Relaxed structures from a DFT study of the reaction SiH4(g) → SiH3* + H* (dissociative adsorption; SiH3 goes to the Si rest atom and H to the Si adatom) at an adatom and the nearest rest atom (bare Si and bare Si) on clean Si(111)-2×2 with adatoms

They can include metastable forms and reference structures, such as a clean host or a free molecule. Learned potentials proposed many of the starting structures, and made any amorphous part.

A slab (H16Si100), relaxed in r2SCAN+rVV10 with the first 36 atoms held:
116
Lattice="13.3149 0 0 6.6575 11.5311 0 0 0 30" pbc="T T F"
H 0 0 6
H 6.657 0 6
H 3.329 1.922 6
H 9.986 1.922 6
H 6.658 3.844 6
H 13.315 3.844 6
H 3.329 5.766 6
H 9.986 5.766 6
H 6.657 7.687 6
H 13.315 7.687 6
H 9.986 9.609 6
H 16.644 9.609 6
Si 0 0 7.49
Si 6.657 0 7.49
Si 3.329 1.922 7.49
Si 9.986 1.922 7.49
Si 6.658 3.844 7.49
Si 13.315 3.844 7.49
Si 3.329 5.766 7.49
Si 9.986 5.766 7.49
Si 6.657 7.687 7.49
Si 13.315 7.687 7.49
Si 9.986 9.609 7.49
Si 16.644 9.609 7.49
Si 2.219 0 8.275
Si 8.877 0 8.275
Si 5.548 1.922 8.275
Si 12.205 1.922 8.275
Si 2.219 3.844 8.275
Si 8.877 3.844 8.275
Si 5.548 5.766 8.275
Si 12.205 5.766 8.275
Si 8.877 7.687 8.275
Si 15.534 7.687 8.275
Si 5.548 9.609 8.275
Si 12.205 9.609 8.275
Si 2.215 0.007 10.637
Si 5.548 1.922 10.589
Si 12.213 1.922 10.637
Si 2.216 3.837 10.636
Si 8.873 3.851 10.637
Si 5.556 5.766 10.637
Si 12.205 5.766 10.589
Si 8.873 7.682 10.637
Si 15.531 7.694 10.637
Si 5.548 9.609 10.589
Si 12.213 9.61 10.637
Si 15.531 11.525 10.637
Si 4.45 0.021 11.395
Si 7.744 1.922 11.394
Si 4.451 3.823 11.394
Si 11.108 3.864 11.395
Si 14.401 5.765 11.393
Si 4.451 7.708 11.394
Si 11.107 7.667 11.394
Si 7.744 9.61 11.395
Si 17.766 11.511 11.394
Si 1.11 1.922 11.46
Si 7.767 5.766 11.459
Si 14.425 9.61 11.46
Si 4.476 0.068 13.748
Si 7.69 1.923 13.747
Si 4.477 3.778 13.746
Si 11.134 3.911 13.748
Si 14.348 5.766 13.746
Si 11.134 7.621 13.746
Si 4.477 7.755 13.748
Si 7.691 9.61 13.748
Si 17.792 11.465 13.747
Si 1.109 1.923 13.835
Si 7.767 5.768 13.835
Si 14.424 9.611 13.834
Si 9.986 1.922 14.173
Si 3.329 5.766 14.171
Si 9.987 9.609 14.174
Si 0.004 0.008 14.657
Si 3.321 1.923 14.656
Si 13.318 3.839 14.656
Si 6.662 3.852 14.655
Si 9.979 5.766 14.657
Si 6.661 7.682 14.658
Si 13.319 7.694 14.652
Si 16.636 9.61 14.655
Si 13.319 11.527 14.656
Si 9.983 1.926 16.448
Si 3.329 5.768 16.445
Si 9.981 9.615 16.448
Si 6.585 0.128 17.058
Si 3.475 1.926 17.058
Si 6.583 3.722 17.056
Si 13.241 3.973 17.059
Si 10.134 5.769 17.059
Si 13.241 7.563 17.051
Si 6.584 7.816 17.061
Si 16.789 9.612 17.057
Si 19.898 11.408 17.06
Si 8.93 0.095 17.573
Si 12.094 1.925 17.571
Si 8.93 3.753 17.571
Si 15.589 3.942 17.572
Si 5.436 5.768 17.572
Si 15.587 7.596 17.565
Si 8.932 7.785 17.574
Si 12.097 9.61 17.565
Si 8.931 11.441 17.574
Si 5.549 1.926 18.173
Si 12.207 5.771 18.177
Si 18.861 9.612 18.175
Si 9.984 1.924 18.852
Si 16.638 5.773 18.85
Si 9.992 9.611 18.853
H 14.596 9.255 19.764
H 13.264 11.149 20.473
Si 13.916 9.895 20.923
H 12.904 8.956 21.463
H 14.928 10.2 21.963

A slab (H16Si100), relaxed in r2SCAN+rVV10 with the first 36 atoms held:
116
Lattice="13.3149 0 0 6.6575 11.5311 0 0 0 30" pbc="T T F"
H 0 0 6
H 6.657 0 6
H 3.329 1.922 6
H 9.986 1.922 6
H 6.658 3.844 6
H 13.315 3.844 6
H 3.329 5.766 6
H 9.986 5.766 6
H 6.657 7.687 6
H 13.315 7.687 6
H 9.986 9.609 6
H 16.644 9.609 6
Si 0 0 7.49
Si 6.657 0 7.49
Si 3.329 1.922 7.49
Si 9.986 1.922 7.49
Si 6.658 3.844 7.49
Si 13.315 3.844 7.49
Si 3.329 5.766 7.49
Si 9.986 5.766 7.49
Si 6.657 7.687 7.49
Si 13.315 7.687 7.49
Si 9.986 9.609 7.49
Si 16.644 9.609 7.49
Si 2.219 0 8.275
Si 8.877 0 8.275
Si 5.548 1.922 8.275
Si 12.205 1.922 8.275
Si 2.219 3.844 8.275
Si 8.877 3.844 8.275
Si 5.548 5.766 8.275
Si 12.205 5.766 8.275
Si 8.877 7.687 8.275
Si 15.534 7.687 8.275
Si 5.548 9.609 8.275
Si 12.205 9.609 8.275
Si 2.215 0.007 10.637
Si 5.548 1.922 10.589
Si 12.213 1.922 10.637
Si 2.215 3.837 10.637
Si 8.873 3.85 10.637
Si 5.555 5.766 10.637
Si 12.205 5.766 10.589
Si 8.872 7.681 10.637
Si 15.53 7.694 10.637
Si 5.548 9.609 10.589
Si 12.212 9.609 10.637
Si 15.53 11.525 10.637
Si 4.45 0.021 11.394
Si 7.743 1.922 11.394
Si 4.45 3.823 11.394
Si 11.108 3.865 11.394
Si 14.401 5.765 11.394
Si 4.45 7.708 11.394
Si 11.107 7.667 11.394
Si 7.743 9.609 11.394
Si 17.765 11.511 11.394
Si 1.11 1.922 11.461
Si 7.767 5.765 11.461
Si 14.424 9.609 11.459
Si 4.476 0.067 13.747
Si 7.69 1.922 13.747
Si 4.476 3.777 13.747
Si 11.133 3.911 13.748
Si 14.347 5.765 13.747
Si 11.133 7.621 13.747
Si 4.476 7.754 13.747
Si 7.689 9.61 13.748
Si 17.792 11.465 13.747
Si 1.109 1.923 13.837
Si 7.766 5.766 13.837
Si 14.424 9.61 13.834
Si 9.986 1.922 14.171
Si 3.328 5.765 14.173
Si 9.985 9.609 14.172
Si 0.003 0.007 14.657
Si 3.321 1.922 14.657
Si 13.318 3.838 14.658
Si 6.66 3.85 14.657
Si 9.978 5.766 14.658
Si 6.66 7.682 14.657
Si 13.318 7.694 14.655
Si 16.635 9.61 14.654
Si 13.318 11.525 14.654
Si 9.983 1.929 16.445
Si 16.639 5.773 16.446
Si 9.978 9.616 16.446
Si 6.584 0.127 17.055
Si 3.474 1.925 17.06
Si 6.58 3.719 17.059
Si 13.239 3.974 17.061
Si 10.132 5.77 17.06
Si 13.238 7.563 17.055
Si 6.582 7.816 17.06
Si 16.787 9.612 17.055
Si 19.895 11.408 17.059
Si 8.93 0.097 17.567
Si 12.093 1.925 17.571
Si 8.928 3.753 17.57
Si 15.587 3.942 17.571
Si 5.435 5.768 17.571
Si 15.584 7.599 17.574
Si 8.93 7.786 17.572
Si 12.092 9.611 17.564
Si 8.928 11.44 17.574
Si 5.548 1.921 18.18
Si 12.205 5.771 18.18
Si 18.858 9.612 18.174
Si 16.639 5.771 18.85
Si 9.982 1.921 18.85
Si 9.988 9.611 18.852
H 14.544 9.502 19.822
H 7.661 0.011 21.107
Si 14.146 10.07 21.139
H 12.727 9.735 21.404
H 15.008 9.487 22.194

A slab (H16Si100), relaxed in r2SCAN+rVV10 with the first 36 atoms held:
116
Lattice="13.3149 0 0 6.6575 11.5311 0 0 0 30" pbc="T T F"
H 0 0 6
H 6.657 0 6
H 3.329 1.922 6
H 9.986 1.922 6
H 6.658 3.844 6
H 13.315 3.844 6
H 3.329 5.766 6
H 9.986 5.766 6
H 6.657 7.687 6
H 13.315 7.687 6
H 9.986 9.609 6
H 16.644 9.609 6
Si 0 0 7.49
Si 6.657 0 7.49
Si 3.329 1.922 7.49
Si 9.986 1.922 7.49
Si 6.658 3.844 7.49
Si 13.315 3.844 7.49
Si 3.329 5.766 7.49
Si 9.986 5.766 7.49
Si 6.657 7.687 7.49
Si 13.315 7.687 7.49
Si 9.986 9.609 7.49
Si 16.644 9.609 7.49
Si 2.219 0 8.275
Si 8.877 0 8.275
Si 5.548 1.922 8.275
Si 12.205 1.922 8.275
Si 2.219 3.844 8.275
Si 8.877 3.844 8.275
Si 5.548 5.766 8.275
Si 12.205 5.766 8.275
Si 8.877 7.687 8.275
Si 15.534 7.687 8.275
Si 5.548 9.609 8.275
Si 12.205 9.609 8.275
Si 2.216 0.007 10.637
Si 5.548 1.922 10.589
Si 12.211 1.922 10.636
Si 2.215 3.837 10.637
Si 8.872 3.85 10.637
Si 5.555 5.766 10.637
Si 12.205 5.765 10.588
Si 8.873 7.681 10.636
Si 15.531 7.693 10.636
Si 5.548 9.609 10.589
Si 12.213 9.609 10.637
Si 15.53 11.525 10.637
Si 4.45 0.02 11.395
Si 7.743 1.922 11.396
Si 4.45 3.823 11.395
Si 11.107 3.864 11.394
Si 14.401 5.765 11.394
Si 4.45 7.708 11.395
Si 11.108 7.666 11.394
Si 7.743 9.609 11.394
Si 17.765 11.51 11.394
Si 14.423 1.922 11.458
Si 7.768 5.766 11.459
Si 14.425 9.608 11.46
Si 4.476 0.065 13.748
Si 7.691 1.922 13.749
Si 4.477 3.777 13.747
Si 11.133 3.91 13.747
Si 14.348 5.766 13.747
Si 11.134 7.62 13.747
Si 4.476 7.754 13.748
Si 7.69 9.609 13.746
Si 17.791 11.464 13.746
Si 14.421 1.922 13.832
Si 7.767 5.767 13.836
Si 14.425 9.608 13.835
Si 9.987 1.92 14.175
Si 3.329 5.765 14.175
Si 9.986 9.608 14.175
Si 0.003 0.006 14.655
Si 3.318 1.922 14.65
Si 13.317 3.838 14.656
Si 6.662 3.852 14.656
Si 9.979 5.765 14.658
Si 6.66 7.682 14.657
Si 13.318 7.694 14.657
Si 16.636 9.609 14.658
Si 13.319 11.523 14.656
Si 9.98 1.93 16.449
Si 16.639 5.774 16.449
Si 9.984 9.615 16.449
Si 3.465 1.926 17.049
Si 6.585 0.125 17.057
Si 6.583 3.724 17.056
Si 13.238 3.976 17.059
Si 10.132 5.768 17.062
Si 13.237 7.562 17.06
Si 6.581 7.82 17.06
Si 16.789 9.615 17.061
Si 19.894 11.404 17.058
Si 8.93 0.1 17.579
Si 12.095 1.925 17.568
Si 8.929 3.752 17.579
Si 15.586 3.943 17.571
Si 5.437 5.77 17.574
Si 15.585 7.598 17.573
Si 8.929 7.785 17.573
Si 12.094 9.611 17.575
Si 8.926 11.44 17.572
Si 5.54 1.924 18.151
Si 12.203 5.768 18.182
Si 18.86 9.612 18.182
Si 9.987 1.924 18.854
Si 16.643 5.767 18.853
Si 9.983 9.613 18.853
H 7.68 1.942 20.974
H 5.665 0.695 21.486
H 5.633 3.128 21.507
Si 6.44 1.92 21.791
H 6.819 1.911 23.228
